Relaxed structures from a DFT study of the Al-terminated θ-CuAl2(110) / 11.5 F atoms per nm² / Al2-terminated θ-CuAl2(110) junction

They can include metastable forms and reference structures, such as a clean host or a free molecule. Learned potentials proposed many of the starting structures, and made any amorphous part.

The stack (Al66Cu36F7), relaxed in r2SCAN under constraints:
109
Lattice="8.3568 0 0 -4.0469 7.3115 0 0 0 38" pbc="T T F"
Al 3.536 1.273 6.5
Al -0.599 3.71 6.5
Al 3.624 6.147 6.5
Cu 1.425 0.054 7.27
Cu -0.642 1.273 7.27
Cu 5.647 2.491 7.27
Cu 3.58 3.71 7.27
Cu 1.512 4.929 7.27
Cu -0.555 6.147 7.27
Al 5.603 0.054 8.041
Al 1.469 2.491 8.041
Al -2.666 4.929 8.041
Al 0 0 9.392
Al 2.85 0.109 9.392
Al 4.222 2.437 9.392
Al -1.285 2.546 9.392
Al 0.088 4.874 9.392
Al 2.937 4.983 9.392
Al 5.603 0.054 10.744
Al 1.469 2.491 10.744
Al -2.666 4.929 10.744
Cu 1.444 0.073 11.513
Cu -0.634 1.304 11.497
Cu 5.65 2.489 11.472
Cu 3.563 3.682 11.505
Cu 1.489 4.909 11.515
Cu -0.548 6.153 11.478
Al 3.618 6.145 12.075
Al 3.565 1.263 12.287
Al -0.621 3.734 12.312
Al 6.254 1.225 13.59
Al 0.757 1.293 13.58
Al 4.993 3.773 13.574
Al -1.935 6.062 13.581
Al 0.869 6.185 13.624
Al 2.203 3.73 13.662
Al 3.572 6.128 14.687
Al 3.618 1.311 14.99
Al -0.576 3.715 15.017
Cu 7.663 1.206 15.684
Cu 1.463 2.453 15.714
Cu 5.603 2.588 15.657
Cu -0.501 6.16 15.739
Al 1.453 0.002 15.916
Cu 1.658 4.989 15.864
Al 5.57 0.185 16.569
Al 3.495 3.506 16.682
Al -2.504 4.792 16.704
Cu 3.722 6.098 17.154
Al 0.154 5.058 17.853
Al 0.07 0.935 18
F 5.207 0.843 18.303
F -1.527 4.56 18.252
F 3.233 2.813 18.368
F 0.94 3.733 18.742
F -1.047 2.072 18.853
F 1.257 1.168 19.308
F 0.223 6.077 19.31
Al 3.713 5.924 19.686
Al 6.007 1.328 19.816
Al 2.474 3.664 19.801
Al 0.865 6.033 21.065
Al 0.907 1.17 21.172
Al 4.995 3.673 21.193
Cu 7.053 0.006 21.647
Cu -3.265 6.072 21.819
Cu 4.942 1.191 21.883
Cu 2.913 2.438 21.909
Cu 0.877 3.639 21.865
Cu -1.213 4.808 21.907
Al -1.161 7.25 22.544
Al -1.202 2.389 22.558
Al 2.961 4.904 22.644
Al 0.1 0.031 23.919
Al 1.629 7.279 23.936
Al 1.491 2.364 23.988
Al 4.357 2.493 23.968
Al -2.665 4.843 23.96
Al 0.246 4.941 23.965
Al 2.883 0.009 25.277
Al -1.257 2.445 25.276
Al 2.976 4.89 25.325
Cu 7.058 0.015 26.05
Cu 4.99 1.233 26.05
Cu 2.923 2.452 26.05
Cu 0.856 3.67 26.05
Cu -1.212 4.889 26.05
Cu -3.279 6.108 26.05
Al 0.812 1.233 26.821
Al 5.034 3.67 26.821
Al 0.9 6.108 26.821
Al 3.566 1.179 28.172
Al 6.415 1.288 28.172
Al -0.569 3.616 28.172
Al 2.281 3.725 28.172
Al 3.653 6.053 28.172
Al -1.854 6.162 28.172
Al 0.812 1.233 29.524
Al 5.034 3.67 29.524
Al 0.9 6.108 29.524
Cu 7.058 0.015 30.294
Cu 4.99 1.233 30.294
Cu 2.923 2.452 30.294
Cu 0.856 3.67 30.294
Cu -1.212 4.889 30.294
Cu -3.279 6.108 30.294
Al 2.879 0.015 31.064
Al -1.255 2.452 31.064
Al 2.967 4.889 31.064

The stack (Al66Cu36F7), relaxed in r2SCAN under constraints:
109
Lattice="8.3568 0 0 -4.0469 7.3115 0 0 0 38" pbc="T T F"
Al 3.536 1.273 6.5
Al -0.599 3.71 6.5
Al 3.624 6.147 6.5
Cu 1.425 0.054 7.27
Cu -0.642 1.273 7.27
Cu 5.647 2.491 7.27
Cu 3.58 3.71 7.27
Cu 1.512 4.929 7.27
Cu -0.555 6.147 7.27
Al 5.603 0.054 8.041
Al 1.469 2.491 8.041
Al -2.666 4.929 8.041
Al 0 0 9.392
Al 2.85 0.109 9.392
Al 4.222 2.437 9.392
Al -1.285 2.546 9.392
Al 0.088 4.874 9.392
Al 2.937 4.983 9.392
Al 5.603 0.054 10.744
Al 1.469 2.491 10.744
Al -2.666 4.929 10.744
Cu 1.444 0.067 11.521
Cu -0.631 1.293 11.498
Cu 5.652 2.488 11.476
Cu 3.567 3.682 11.489
Cu 1.486 4.916 11.502
Cu -0.555 6.16 11.491
Al 3.612 6.138 12.105
Al 3.567 1.271 12.317
Al -0.618 3.734 12.282
Al 6.248 1.221 13.584
Al 0.755 1.262 13.589
Al 2.187 3.699 13.6
Al 4.973 3.773 13.567
Al -1.928 6.099 13.642
Al 0.887 6.152 13.629
Al 3.628 6.133 14.728
Al -0.703 3.776 14.939
Al 3.593 1.216 15.04
Cu 7.632 1.225 15.674
Cu 5.582 2.583 15.654
Cu -0.458 6.154 15.761
Cu -2.653 7.268 15.792
Al 1.37 2.44 15.897
Cu 1.673 4.918 15.855
Al 5.581 0.166 16.61
Al 3.611 3.521 16.727
Al -2.491 4.924 16.669
Cu 3.643 6.01 17.177
Al 0.23 0.727 17.949
Al 0.163 5.034 17.863
F -1.523 4.549 18.227
F 5.261 0.835 18.335
F 3.268 2.76 18.375
F 0.97 3.7 18.737
F -0.892 1.927 18.801
F 1.377 1.027 19.288
F 0.262 6.042 19.321
Al 3.756 5.846 19.695
Al 6.142 1.305 19.81
Al 2.504 3.605 19.806
Al 0.99 1.094 21.142
Al 0.942 5.973 21.061
Al 5.068 3.604 21.16
Cu 3.084 7.254 21.646
Cu -3.192 6 21.81
Cu 5.023 1.125 21.87
Cu 2.99 2.366 21.899
Cu 0.948 3.564 21.856
Cu -1.139 4.738 21.898
Al -1.085 7.182 22.538
Al -1.124 2.32 22.555
Al 3.037 4.831 22.636
Al 1.709 7.209 23.926
Al -3.867 7.274 23.91
Al 1.57 2.293 23.979
Al 4.436 2.423 23.957
Al -2.587 4.773 23.951
Al 0.325 4.871 23.953
Al -1.176 2.375 25.273
Al 3.058 4.819 25.317
Al -1.084 7.25 25.266
Cu 5.071 1.163 26.042
Cu 3.004 2.382 26.042
Cu 0.937 3.601 26.042
Cu -1.13 4.819 26.042
Cu -3.198 6.038 26.042
Cu 3.092 7.256 26.042
Al 0.893 1.163 26.813
Al 5.115 3.601 26.813
Al 0.981 6.038 26.813
Al 3.647 1.109 28.164
Al 6.496 1.218 28.164
Al -0.488 3.546 28.164
Al 2.362 3.655 28.164
Al 3.734 5.983 28.164
Al -1.773 6.092 28.164
Al 0.893 1.163 29.516
Al 5.115 3.601 29.516
Al 0.981 6.038 29.516
Cu 5.071 1.163 30.286
Cu 3.004 2.382 30.286
Cu 0.937 3.601 30.286
Cu -1.13 4.819 30.286
Cu -3.198 6.038 30.286
Cu 3.092 7.256 30.286
Al -1.174 2.382 31.056
Al 3.048 4.819 31.056
Al -1.087 7.256 31.056

The stack (Al66Cu36F7), relaxed in r2SCAN under constraints:
109
Lattice="8.3568 0 0 -4.0469 7.3115 0 0 0 38" pbc="T T F"
Al 3.536 1.273 6.5
Al -0.599 3.71 6.5
Al 3.624 6.147 6.5
Cu 1.425 0.054 7.27
Cu -0.642 1.273 7.27
Cu 5.647 2.491 7.27
Cu 3.58 3.71 7.27
Cu 1.512 4.929 7.27
Cu -0.555 6.147 7.27
Al 5.603 0.054 8.041
Al 1.469 2.491 8.041
Al -2.666 4.929 8.041
Al 0 0 9.392
Al 2.85 0.109 9.392
Al 4.222 2.437 9.392
Al -1.285 2.546 9.392
Al 0.088 4.874 9.392
Al 2.937 4.983 9.392
Al 5.603 0.054 10.744
Al 1.469 2.491 10.744
Al -2.666 4.929 10.744
Cu 1.436 0.07 11.493
Cu -0.634 1.29 11.493
Cu 5.647 2.494 11.498
Cu 3.572 3.695 11.493
Cu 1.503 4.914 11.493
Cu -0.553 6.149 11.498
Al 3.623 6.147 12.178
Al 3.546 1.269 12.317
Al -0.607 3.717 12.317
Al 6.321 1.224 13.59
Al 0.786 1.335 13.601
Al 2.159 3.663 13.612
Al 4.986 3.769 13.581
Al -1.991 6.123 13.59
Al 0.882 6.188 13.581
Al 3.638 6.173 14.858
Al 3.548 1.29 15.087
Al -0.59 3.729 15.087
Cu 1.427 0.061 15.722
Cu -0.638 1.279 15.722
Cu 5.673 2.5 15.661
Cu 3.62 3.719 15.705
Cu 1.5 4.969 15.705
Cu -0.56 6.174 15.661
Al 5.561 0.089 16.523
Al 1.494 2.536 16.45
Al -2.616 4.909 16.522
Al 3.036 5.151 17.514
Al 0.058 0.1 17.782
F 5.192 0.487 18.314
F -2.09 4.779 18.314
F 1.504 2.553 18.359
F 7.587 1.287 18.941
F -2.55 7.262 18.941
F 5.447 2.661 19.568
F -0.311 6.056 19.568
Al 6.023 0.987 19.804
Al -2.055 5.748 19.804
Al 1.946 3.302 19.935
Al 3.25 5.516 19.987
Al 4.703 3.267 21.173
Al 0.578 5.698 21.173
Al 0.529 0.899 21.668
Cu 4.819 5.731 21.798
Cu 2.679 6.992 21.798
Cu 2.647 2.084 21.936
Cu 0.54 3.326 21.936
Cu 4.674 0.843 21.98
Cu -1.528 4.499 21.98
Al 6.729 2.127 22.747
Al -1.4 6.918 22.747
Al 2.669 4.53 22.784
Al 5.402 4.496 24.049
Al 1.315 6.905 24.049
Al 1.201 2.04 24.078
Al 4.051 2.146 24.066
Al -0.087 4.585 24.066
Al 4.116 6.985 24.051
Al 6.786 2.089 25.42
Al 2.672 4.536 25.431
Al -1.462 6.951 25.42
Cu 4.689 0.87 26.152
Cu 2.622 2.088 26.152
Cu 0.554 3.307 26.152
Cu -1.513 4.525 26.152
Cu 4.777 5.744 26.152
Cu 2.709 6.963 26.152
Al 0.51 0.87 26.922
Al 4.733 3.307 26.922
Al 0.598 5.744 26.922
Al 3.264 0.815 28.274
Al 6.114 0.924 28.274
Al -0.871 3.252 28.274
Al 1.979 3.361 28.274
Al 3.352 5.69 28.274
Al -2.155 5.798 28.274
Al 0.51 0.87 29.625
Al 4.733 3.307 29.625
Al 0.598 5.744 29.625
Cu 4.689 0.87 30.396
Cu 2.622 2.088 30.396
Cu 0.554 3.307 30.396
Cu -1.513 4.525 30.396
Cu 4.777 5.744 30.396
Cu 2.709 6.963 30.396
Al 6.8 2.088 31.166
Al 2.665 4.525 31.166
Al -1.469 6.963 31.166

The stack (Al66Cu36F7), relaxed in r2SCAN under constraints:
109
Lattice="8.3568 0 0 -4.0469 7.3115 0 0 0 38" pbc="T T F"
Al 3.536 1.273 6.5
Al -0.599 3.71 6.5
Al 3.624 6.147 6.5
Cu 1.425 0.054 7.27
Cu -0.642 1.273 7.27
Cu 5.647 2.491 7.27
Cu 3.58 3.71 7.27
Cu 1.512 4.929 7.27
Cu -0.555 6.147 7.27
Al 5.603 0.054 8.041
Al 1.469 2.491 8.041
Al -2.666 4.929 8.041
Al 0 0 9.392
Al 2.85 0.109 9.392
Al 4.222 2.437 9.392
Al -1.285 2.546 9.392
Al 0.088 4.874 9.392
Al 2.937 4.983 9.392
Al 5.603 0.054 10.744
Al 1.469 2.491 10.744
Al -2.666 4.929 10.744
Cu 1.443 0.078 11.503
Cu -0.637 1.305 11.499
Cu 5.649 2.491 11.475
Cu 3.575 3.69 11.507
Cu 1.491 4.902 11.503
Cu -0.548 6.149 11.469
Al 3.616 6.155 12.087
Al 3.567 1.26 12.28
Al -0.628 3.719 12.3
Al 0.748 1.246 13.615
Al 6.306 1.243 13.617
Al 2.228 3.721 13.636
Al 5.013 3.725 13.615
Al -1.976 6.084 13.57
Al 0.881 6.218 13.593
Al 3.661 6.109 14.725
Al 3.598 1.293 14.997
Al -0.542 3.738 14.998
Cu -0.592 6.192 15.611
Cu 1.487 2.477 15.663
Cu 5.683 2.532 15.725
Cu 7.735 1.115 15.757
Cu 1.624 4.988 15.757
Al 5.53 0.055 16.509
Al -2.535 4.884 16.472
Al 1.554 0.223 16.576
Al 3.497 3.541 16.61
Cu 3.64 6.119 17.141
Al -0.746 2.379 17.72
F 4.74 0.447 18.18
F 3.591 2.737 18.31
F 0.186 3.784 18.345
F -2.098 4.929 18.318
F 1.937 0.152 18.44
F 6.135 2.497 18.799
F -0.048 1.55 19.169
Al -2.994 6.125 19.298
Al 4.632 1.74 19.394
Al 2.702 6.177 19.431
Al 1.088 4.309 19.826
Al -0.281 1.621 21
Al 3.817 4.052 21.146
Al -0.205 6.436 21.134
Cu 5.958 0.377 21.471
Cu 3.852 1.594 21.6
Cu -2.336 5.256 21.583
Cu 3.997 6.508 21.554
Cu 1.761 2.824 21.719
Cu -0.303 4.015 21.758
Al 1.741 0.4 22.389
Al 5.982 2.787 22.37
Al 1.851 5.3 22.559
Al 4.551 0.368 23.717
Al 7.333 0.406 23.732
Al 4.607 5.24 23.736
Al 0.353 2.745 23.816
Al 3.24 2.883 23.758
Al -0.915 5.357 23.777
Al 1.749 0.396 25.082
Al 5.975 2.832 25.073
Al 1.849 5.281 25.168
Cu 5.934 0.4 25.851
Cu 3.867 1.618 25.851
Cu 1.799 2.837 25.851
Cu -0.268 4.055 25.851
Cu -2.335 5.274 25.851
Cu 3.954 6.492 25.851
Al -0.312 1.618 26.621
Al 3.911 4.055 26.621
Al -0.224 6.492 26.621
Al 2.442 1.564 27.973
Al 5.292 1.672 27.973
Al -1.693 4.001 27.973
Al 1.157 4.11 27.973
Al 2.53 6.438 27.973
Al -2.978 6.547 27.973
Al -0.312 1.618 29.324
Al 3.911 4.055 29.324
Al -0.224 6.492 29.324
Cu 5.934 0.4 30.095
Cu 3.867 1.618 30.095
Cu 1.799 2.837 30.095
Cu -0.268 4.055 30.095
Cu -2.335 5.274 30.095
Cu 3.954 6.492 30.095
Al 1.756 0.4 30.865
Al 5.978 2.837 30.865
Al 1.843 5.274 30.865

The stack (Al66Cu36F7), relaxed in r2SCAN under constraints:
109
Lattice="8.3568 0 0 -4.0469 7.3115 0 0 0 38" pbc="T T F"
Al 3.536 1.273 6.5
Al -0.599 3.71 6.5
Al 3.624 6.147 6.5
Cu 1.425 0.054 7.27
Cu -0.642 1.273 7.27
Cu 5.647 2.491 7.27
Cu 3.58 3.71 7.27
Cu 1.512 4.929 7.27
Cu -0.555 6.147 7.27
Al 5.603 0.054 8.041
Al 1.469 2.491 8.041
Al -2.666 4.929 8.041
Al 0 0 9.392
Al 2.85 0.109 9.392
Al 4.222 2.437 9.392
Al -1.285 2.546 9.392
Al 0.088 4.874 9.392
Al 2.937 4.983 9.392
Al 5.603 0.054 10.744
Al 1.469 2.491 10.744
Al -2.666 4.929 10.744
Cu 1.445 0.085 11.498
Cu -0.644 1.303 11.502
Cu 5.646 2.494 11.485
Cu 3.565 3.678 11.507
Cu 1.489 4.903 11.503
Cu -0.55 6.144 11.474
Al 3.628 6.144 12.068
Al 3.562 1.261 12.306
Al -0.633 3.724 12.358
Al -1.98 6.051 13.535
Al 6.275 1.25 13.618
Al 0.734 1.287 13.581
Al 2.171 3.701 13.63
Al 4.97 3.75 13.606
Al 0.852 6.205 13.593
Al 3.518 6.155 14.67
Al 3.653 1.245 15.033
Al -0.545 3.687 15.123
Cu 1.524 2.413 15.7
Cu 5.656 2.551 15.712
Cu -0.548 6.132 15.67
Cu 7.677 1.175 15.768
Cu 1.573 5 15.78
Al -2.627 7.257 15.875
Al 3.582 3.738 16.165
Al 5.553 0.082 16.624
Al -2.414 4.795 16.788
Cu 3.704 6.156 17.116
Al 0.416 1.477 17.921
F 5.12 0.628 18.338
F -1.99 4.883 18.546
F 1.205 2.909 18.683
F 1.523 0.447 18.961
F -0.961 1.813 19.028
F 5.127 2.817 19.6
Al 3.194 5.81 19.603
F -0.527 6.419 19.715
Al 5.888 1.21 19.832
Al -2.305 6.138 19.799
Al 1.818 3.73 20.163
Al 4.466 3.516 21.195
Al 0.397 5.939 21.242
Al 0.331 1.141 21.765
Cu 4.616 5.97 21.767
Cu 2.497 7.199 21.756
Cu 4.491 1.077 22.065
Cu 2.449 2.331 22.076
Cu 0.345 3.579 22.082
Cu -1.74 4.736 22.052
Al 6.517 2.363 22.785
Al 2.506 4.815 22.849
Al -1.602 7.148 22.812
Al 5.199 4.75 24.109
Al 1.139 7.141 24.106
Al 3.909 7.206 24.102
Al 0.991 2.257 24.179
Al 3.863 2.384 24.156
Al -0.288 4.833 24.158
Al 6.584 2.314 25.482
Al 2.472 4.765 25.51
Al -1.665 7.176 25.494
Cu 4.489 1.098 26.23
Cu 2.421 2.316 26.23
Cu 0.354 3.535 26.23
Cu -1.713 4.754 26.23
Cu 4.576 5.972 26.23
Cu 2.509 7.191 26.23
Al 0.31 1.098 27.001
Al 4.532 3.535 27.001
Al 0.398 5.972 27.001
Al 3.064 1.044 28.352
Al 5.913 1.152 28.352
Al -1.071 3.481 28.352
Al 1.779 3.589 28.352
Al 3.151 5.918 28.352
Al -2.356 6.027 28.352
Al 0.31 1.098 29.704
Al 4.532 3.535 29.704
Al 0.398 5.972 29.704
Cu 4.489 1.098 30.474
Cu 2.421 2.316 30.474
Cu 0.354 3.535 30.474
Cu -1.713 4.754 30.474
Cu 4.576 5.972 30.474
Cu 2.509 7.191 30.474
Al 6.6 2.316 31.244
Al 2.465 4.754 31.244
Al -1.67 7.191 31.244

The stack (Al66Cu36F7), relaxed in r2SCAN under constraints:
109
Lattice="8.3568 0 0 -4.0469 7.3115 0 0 0 38" pbc="T T F"
Al 3.536 1.273 6.5
Al -0.599 3.71 6.5
Al 3.624 6.147 6.5
Cu 1.425 0.054 7.27
Cu -0.642 1.273 7.27
Cu 5.647 2.491 7.27
Cu 3.58 3.71 7.27
Cu 1.512 4.929 7.27
Cu -0.555 6.147 7.27
Al 5.603 0.054 8.041
Al 1.469 2.491 8.041
Al -2.666 4.929 8.041
Al 0 0 9.392
Al 2.85 0.109 9.392
Al 4.222 2.437 9.392
Al -1.285 2.546 9.392
Al 0.088 4.874 9.392
Al 2.937 4.983 9.392
Al 5.603 0.054 10.744
Al 1.469 2.491 10.744
Al -2.666 4.929 10.744
Cu 1.45 0.076 11.511
Cu -0.634 1.303 11.5
Cu 5.646 2.496 11.472
Cu 3.572 3.687 11.501
Cu 1.484 4.908 11.501
Cu -0.561 6.145 11.479
Al 3.62 6.149 12.083
Al 3.571 1.26 12.302
Al -0.639 3.728 12.318
Al 0.744 1.245 13.593
Al 6.273 1.238 13.579
Al 2.198 3.724 13.593
Al 5.012 3.749 13.604
Al -1.979 6.086 13.618
Al 0.863 6.209 13.594
Al 3.661 6.116 14.698
Al 3.557 1.204 15.038
Al -0.606 3.79 15.046
Cu 1.477 2.489 15.588
Cu 5.627 2.495 15.703
Cu 1.596 5.031 15.737
Cu -0.552 6.145 15.695
Cu -2.667 7.272 15.853
Al -0.681 1.242 16.002
Al 3.579 3.733 16.151
Al 5.412 0.024 16.701
Al -2.443 4.907 16.797
Cu 3.656 6.168 17.161
Al 1.577 1.459 17.803
F -1.717 4.345 18.397
F 5.051 0.341 18.475
F 0.654 2.859 18.533
F 3.042 2.104 18.604
F 6.912 1.958 19.216
F 1.344 0.474 19.287
F 0.392 5.167 19.466
Al 3.88 5.436 19.521
Al -0.606 3.613 19.58
Al 6.371 0.328 19.679
Al 3.022 3.14 20.117
Al 1.183 0.394 21.15
Al 1.156 5.262 21.149
Al 5.304 2.846 21.556
Cu 3.299 6.548 21.719
Cu 1.157 2.847 21.812
Cu 5.346 5.305 21.8
Cu 5.265 0.39 21.905
Cu -0.945 4.001 21.938
Cu 3.203 1.613 21.997
Al -0.889 6.463 22.602
Al 7.477 1.568 22.664
Al 3.208 4.154 22.802
Al 1.76 1.583 24.033
Al 0.492 4.118 24
Al 5.993 4.059 24.017
Al 1.881 6.467 24
Al 4.697 6.542 23.983
Al 4.636 1.683 24.058
Al -0.887 6.509 25.324
Al 7.386 1.629 25.354
Al 3.234 4.084 25.431
Cu 5.264 0.421 26.113
Cu 3.197 1.64 26.113
Cu 1.13 2.859 26.113
Cu -0.938 4.077 26.113
Cu 5.352 5.296 26.113
Cu 3.284 6.514 26.113
Al 1.086 0.421 26.884
Al 5.308 2.859 26.884
Al 1.173 5.296 26.884
Al 3.839 0.367 28.235
Al 6.689 0.476 28.235
Al -0.295 2.804 28.235
Al 2.554 2.913 28.235
Al 3.927 5.241 28.235
Al -1.58 5.35 28.235
Al 1.086 0.421 29.587
Al 5.308 2.859 29.587
Al 1.173 5.296 29.587
Cu 5.264 0.421 30.357
Cu 3.197 1.64 30.357
Cu 1.13 2.859 30.357
Cu -0.938 4.077 30.357
Cu 5.352 5.296 30.357
Cu 3.284 6.514 30.357
Al 7.375 1.64 31.127
Al 3.241 4.077 31.127
Al -0.894 6.514 31.127

The stack (Al66Cu36F7), relaxed in r2SCAN under constraints:
109
Lattice="8.3568 0 0 -4.0469 7.3115 0 0 0 38" pbc="T T F"
Al 3.536 1.273 6.5
Al -0.599 3.71 6.5
Al 3.624 6.147 6.5
Cu 1.425 0.054 7.27
Cu -0.642 1.273 7.27
Cu 5.647 2.491 7.27
Cu 3.58 3.71 7.27
Cu 1.512 4.929 7.27
Cu -0.555 6.147 7.27
Al 5.603 0.054 8.041
Al 1.469 2.491 8.041
Al -2.666 4.929 8.041
Al 0 0 9.392
Al 2.85 0.109 9.392
Al 4.222 2.437 9.392
Al -1.285 2.546 9.392
Al 0.088 4.874 9.392
Al 2.937 4.983 9.392
Al 5.603 0.054 10.744
Al 1.469 2.491 10.744
Al -2.666 4.929 10.744
Cu 1.435 0.071 11.502
Cu -0.632 1.29 11.495
Cu 5.647 2.491 11.5
Cu 3.574 3.696 11.497
Cu 1.502 4.915 11.491
Cu -0.559 6.149 11.501
Al 3.622 6.15 12.179
Al 3.55 1.266 12.316
Al -0.61 3.717 12.298
Al 6.327 1.227 13.596
Al 0.78 1.32 13.629
Al 2.152 3.648 13.602
Al 4.99 3.765 13.593
Al -1.992 6.129 13.608
Al 0.886 6.197 13.575
Al 3.659 6.149 14.855
Al -0.633 3.727 15.036
Al 3.534 1.268 15.109
Cu -0.662 1.264 15.748
Cu 5.65 2.48 15.678
Cu 3.601 3.687 15.702
Cu 1.516 4.967 15.67
Cu -0.552 6.149 15.663
Cu 1.446 0.057 15.784
Al 5.615 0.045 16.528
Al 1.379 2.567 16.461
Al -2.614 4.901 16.592
Al 3.025 5.025 17.56
Al 4.298 7.261 17.711
F 5.109 0.244 18.282
F 0.918 2.96 18.261
F -1.92 4.513 18.319
F 2.974 1.812 18.789
F -1.043 6.7 19.229
F 0.46 0.65 19.311
F 5.272 2.322 19.611
Al 4.167 0.799 19.657
Al 1.993 3.074 19.712
Al -1.716 5.218 19.919
Al 3.396 5.278 20.042
Al 0.676 0.523 21.193
Al 5.072 2.904 21.323
Al 0.906 5.337 21.412
Cu 2.885 1.689 21.838
Cu 5.076 5.388 21.773
Cu 0.852 2.889 21.907
Cu -1.194 4.131 21.946
Cu 4.898 0.443 21.972
Cu 2.962 6.606 22.001
Al 7.074 1.697 22.696
Al -1.264 6.614 22.744
Al 2.984 4.105 22.761
Al 1.497 1.656 24.044
Al 4.325 1.777 24.038
Al 5.717 4.12 24.028
Al 0.201 4.177 24.047
Al 4.418 6.628 24.042
Al 1.552 6.511 24.073
Al 7.09 1.716 25.384
Al 2.959 4.149 25.416
Al -1.185 6.584 25.409
Cu 4.979 0.493 26.141
Cu 2.912 1.712 26.141
Cu 0.845 2.93 26.141
Cu -1.223 4.149 26.141
Cu 5.067 5.368 26.141
Cu 3 6.586 26.141
Al 0.801 0.493 26.911
Al 5.023 2.93 26.911
Al 0.889 5.368 26.911
Al 3.554 0.439 28.263
Al 6.404 0.548 28.263
Al -0.58 2.876 28.263
Al 2.27 2.985 28.263
Al 3.642 5.313 28.263
Al -1.865 5.422 28.263
Al 0.801 0.493 29.614
Al 5.023 2.93 29.614
Al 0.889 5.368 29.614
Cu 4.979 0.493 30.385
Cu 2.912 1.712 30.385
Cu 0.845 2.93 30.385
Cu -1.223 4.149 30.385
Cu 5.067 5.368 30.385
Cu 3 6.586 30.385
Al 7.09 1.712 31.155
Al 2.956 4.149 31.155
Al -1.179 6.586 31.155

The stack (Al66Cu36F7), relaxed in r2SCAN under constraints:
109
Lattice="8.3568 0 0 -4.0469 7.3115 0 0 0 38" pbc="T T F"
Al 3.536 1.273 6.5
Al -0.599 3.71 6.5
Al 3.624 6.147 6.5
Cu 1.425 0.054 7.27
Cu -0.642 1.273 7.27
Cu 5.647 2.491 7.27
Cu 3.58 3.71 7.27
Cu 1.512 4.929 7.27
Cu -0.555 6.147 7.27
Al 5.603 0.054 8.041
Al 1.469 2.491 8.041
Al -2.666 4.929 8.041
Al 0 0 9.392
Al 2.85 0.109 9.392
Al 4.222 2.437 9.392
Al -1.285 2.546 9.392
Al 0.088 4.874 9.392
Al 2.937 4.983 9.392
Al 5.603 0.054 10.744
Al 1.469 2.491 10.744
Al -2.666 4.929 10.744
Cu 1.43 0.068 11.489
Cu -0.638 1.287 11.498
Cu 5.648 2.489 11.511
Cu 3.574 3.692 11.488
Cu 1.505 4.915 11.482
Cu -0.556 6.148 11.484
Al 3.621 6.143 12.197
Al 3.54 1.264 12.314
Al -0.605 3.716 12.313
Al 6.316 1.199 13.608
Al 0.796 1.315 13.603
Al 2.142 3.669 13.602
Al 4.986 3.773 13.589
Al -1.984 6.118 13.562
Al 0.861 6.182 13.554
Al 3.638 6.158 14.87
Al 3.556 1.357 15.053
Al -0.593 3.663 15.057
Cu 1.454 0.042 15.725
Cu -0.606 1.28 15.734
Cu 5.668 2.499 15.661
Cu 3.584 3.726 15.695
Cu 1.484 4.978 15.693
Al -0.562 6.159 15.912
Al 1.507 2.556 16.465
Al 5.684 0.14 16.593
Al 5.602 4.817 16.64
Cu 3.225 5.513 17.333
Al 0.106 0.163 17.833
F 5.218 0.527 18.348
F 1.549 2.604 18.348
F -2.103 4.751 18.38
F -0.728 1.36 18.973
F -2.493 7.302 18.96
F -0.307 6.044 19.544
F 5.442 2.665 19.581
Al 6.065 1.012 19.833
Al 3.245 5.512 19.763
Al -2.052 5.772 19.838
Al 1.961 3.324 19.954
Al 4.638 3.249 21.146
Al 0.589 5.636 21.125
Al 0.495 0.849 21.656
Cu 4.765 5.68 21.749
Cu 2.652 6.926 21.746
Cu 2.611 2.036 21.937
Cu 0.509 3.277 21.934
Cu 4.653 0.803 21.966
Cu -1.554 4.468 21.968
Al 6.695 2.085 22.726
Al -1.425 6.871 22.721
Al 2.64 4.495 22.763
Al 5.363 4.45 24.021
Al 1.289 6.852 24.022
Al 4.077 6.924 24.026
Al 1.159 1.976 24.069
Al 4.015 2.094 24.055
Al -0.12 4.531 24.056
Al 6.746 2.023 25.401
Al 2.63 4.472 25.416
Al -1.505 6.887 25.4
Cu 4.648 0.805 26.135
Cu 2.58 2.024 26.135
Cu 0.513 3.243 26.135
Cu -1.554 4.461 26.135
Cu 4.735 5.68 26.135
Cu 2.668 6.898 26.135
Al 0.469 0.805 26.905
Al 4.691 3.243 26.905
Al 0.557 5.68 26.905
Al 3.223 0.751 28.257
Al 6.072 0.86 28.257
Al -0.912 3.188 28.257
Al 1.938 3.297 28.257
Al 3.31 5.625 28.257
Al -2.197 5.734 28.257
Al 0.469 0.805 29.608
Al 4.691 3.243 29.608
Al 0.557 5.68 29.608
Cu 4.648 0.805 30.379
Cu 2.58 2.024 30.379
Cu 0.513 3.243 30.379
Cu -1.554 4.461 30.379
Cu 4.735 5.68 30.379
Cu 2.668 6.898 30.379
Al 6.759 2.024 31.149
Al 2.624 4.461 31.149
Al -1.51 6.898 31.149
